Relaxed crystal structures

YBi (Fm-3m), relaxed in r2SCAN+D4:
{"group": "Fm-3m", "cell": {"a": 6.303}, "sites": [["Y", "4a", 0, 0, 0], ["Bi", "4b", 0.5, 0.5, 0.5]]}

Bi4Te3 (R-3m), relaxed in rev-vdW-DF2:
{"group": "R-3m", "cell": {"a": 4.481, "c": 42.019}, "sites": [["Bi", "6c", 0, 0, 0.1467], ["Bi", "6c", 0, 0, 0.2859], ["Te", "3a", 0, 0, 0], ["Te", "6c", 0, 0, 0.4218]]}

GaBi (F-43m), relaxed in r2SCAN+D4:
{"group": "F-43m", "cell": {"a": 6.324}, "sites": [["Ga", "4a", 0, 0, 0], ["Bi", "4c", 0.25, 0.25, 0.25]]}

Au2Bi (Fd-3m), relaxed in r2SCAN+D4:
{"group": "Fd-3m", "origin": 2, "cell": {"a": 7.994}, "sites": [["Au", "16c", 0, 0, 0], ["Bi", "8b", 0.375, 0.375, 0.375]]}

Hf2Bi (C2/m), relaxed in r2SCAN+D4:
{"group": "C2/m", "cell": {"a": 10.891, "b": 3.839, "c": 7.346, "beta": 114.2}, "sites": [["Hf", "4i", 0.019, 0, 0.2751], ["Hf", "4i", 0.3494, 0, 0.9483], ["Bi", "4i", 0.3294, 0, 0.3653]]}

Hf2Bi (I4/mmm), relaxed in r2SCAN+D4:
{"group": "I4/mmm", "cell": {"a": 4.295, "c": 15.211}, "sites": [["Hf", "4c", 0, 0.5, 0], ["Hf", "4e", 0, 0, 0.3427], ["Bi", "4e", 0, 0, 0.1469]]}
